Relaxed point defects in MoNb4Si3 (I4/mcm)

Each is one defect in a periodic cell, named by the atoms that it adds and removes. Nearby atoms may have rearranged, and its site needn't be the most stable one. Unless it was free, the lattice is the bulk crystal's, which may come from another functional.

Cu in place of one Nb atom (CuMo6Nb23Si18), relaxed in r2SCAN:
48
Lattice="0 9.9648 0 -9.9648 0 0 4.9824 -4.9824 7.5436" pbc="T T T"
Nb -2.181 0.776 0
Si -6.602 1.592 0
Cu -9.296 2.177 0
Nb -4.173 2.79 0
Si -1.558 3.357 0
Nb -7.202 4.17 0
Nb -2.787 5.745 0
Si -8.364 6.582 0
Nb -5.778 7.165 0
Nb -0.764 7.793 0
Si -3.376 8.354 0
Nb -7.759 9.139 0
Si -4.994 4.974 1.245
Mo -4.974 -0.001 1.256
Si 0.014 0.032 1.255
Mo 0.007 4.977 1.258
Si -6.596 -1.6 2.519
Nb -2.187 -0.793 2.511
Nb -7.776 0.81 2.475
Si -3.362 1.605 2.52
Nb -0.761 2.21 2.512
Nb -5.77 2.787 2.484
Nb -2.782 4.202 2.526
Nb -7.175 5.755 2.508
Si -1.607 6.581 2.507
Nb -4.201 7.175 2.503
Nb 0.761 7.779 2.518
Si 1.607 3.389 2.602
Mo -4.987 0.017 3.754
Si 0.001 0 3.772
Si -4.981 4.982 3.771
Mo -0.005 4.999 3.79
Si -3.376 -1.593 4.941
Nb -5.743 -2.772 5.031
Nb 2.201 -0.781 5.017
Nb -2.193 0.773 5.035
Si -6.589 1.599 5.036
Nb 0.782 2.193 5.041
Nb -4.222 2.796 5.026
Si -1.614 3.383 5.024
Nb 2.795 4.189 5.033
Si 1.621 6.587 5.024
Nb -0.787 -2.196 5.059
Nb -2.794 5.792 5.069
Mo -4.975 -0.005 6.286
Si -0.012 -0.009 6.298
Si -4.969 5.015 6.289
Mo 0.008 4.982 6.287

Cu in place of one Mo atom (CuMo5Nb24Si18), relaxed in r2SCAN:
48
Lattice="0 9.9648 0 -9.9648 0 0 4.9824 -4.9824 7.5436" pbc="T T T"
Si -1.56 3.422 0.004
Si -8.405 6.542 0.004
Mo -4.982 0 1.257
Si 0 0 1.257
Si -4.982 4.982 1.257
Cu 0 4.982 1.257
Si -6.573 -1.591 2.517
Nb -2.192 -0.793 2.52
Nb -7.772 0.793 2.52
Si -3.391 1.591 2.517
Nb -0.799 2.172 2.518
Nb -5.776 2.79 2.52
Si 1.56 3.422 2.511
Nb -2.811 4.183 2.518
Nb -7.154 5.782 2.518
Si -1.56 6.542 2.511
Nb -4.189 7.175 2.52
Nb 0.799 7.793 2.518
Mo -4.982 0 3.799
Si 0 0 3.774
Si -4.982 4.982 3.774
Mo 0 4.982 3.791
Nb -5.766 -2.802 5.033
Nb -0.783 -2.181 5.025
Si -3.377 -1.605 5.034
Nb 2.181 -0.783 5.033
Nb -2.181 0.783 5.033
Si -6.587 1.605 5.034
Nb 0.783 2.181 5.025
Nb -4.199 2.802 5.033
Si -1.605 3.377 5.024
Nb 2.802 4.199 5.025
Nb -2.802 5.766 5.025
Si 1.605 6.587 5.024
Mo -4.982 0 6.267
Si 0 0 6.284
Si -4.982 4.982 6.284
Mo 0 4.982 6.259
Nb 2.79 -4.189 7.539
Si -1.591 -3.391 7.541
Nb -4.183 -2.811 7.54
Nb 0.793 -2.192 7.539
Nb -2.172 -0.799 7.54
Nb 2.172 0.799 7.54
Nb -0.793 2.192 7.539
Nb 4.183 2.811 7.54
Si 1.591 3.391 7.541
Nb -2.79 4.189 7.539

Cu in place of one Si atom (CuMo6Nb24Si17), relaxed in r2SCAN:
48
Lattice="0 9.9648 0 -9.9648 0 0 4.9824 -4.9824 7.5436" pbc="T T T"
Nb -2.219 0.787 0
Si -6.591 1.602 0.006
Nb -9.177 2.219 0
Si -1.602 3.374 0.006
Si -8.363 6.591 0.006
Nb -0.787 7.746 0
Si -3.374 8.363 0.006
Nb -7.746 9.177 0
Mo -4.982 0 1.257
Cu 0 0 1.257
Si -4.982 4.982 1.257
Mo 0 4.982 1.257
Si -6.591 -1.602 2.508
Nb -2.219 -0.787 2.515
Nb -7.746 0.787 2.515
Si -3.374 1.602 2.508
Nb -0.787 2.219 2.515
Nb -5.758 2.794 2.52
Si 1.602 3.374 2.508
Nb -2.794 4.207 2.52
Nb -7.171 5.758 2.52
Si -1.602 6.591 2.508
Nb -4.207 7.171 2.52
Nb 0.787 7.746 2.515
Si 0 0 3.709
Mo -4.982 0 3.771
Si -4.982 4.982 3.79
Mo 0 4.982 3.771
Nb -5.766 -2.797 5.031
Nb -0.784 -2.185 5.027
Si -3.381 -1.601 5.029
Nb 2.185 -0.784 5.027
Nb -2.185 0.784 5.027
Si -6.583 1.601 5.029
Nb 0.784 2.185 5.027
Nb -4.199 2.797 5.031
Si -1.601 3.381 5.029
Nb 2.797 4.199 5.031
Nb -2.797 5.766 5.031
Si 1.601 6.583 5.029
Mo -4.982 0 6.287
Si 0 0 6.269
Si -4.982 4.982 6.349
Mo 0 4.982 6.287
Nb 0.776 -2.189 7.538
Nb -2.189 -0.776 7.538
Nb 2.189 0.776 7.538
Nb -0.776 2.189 7.538
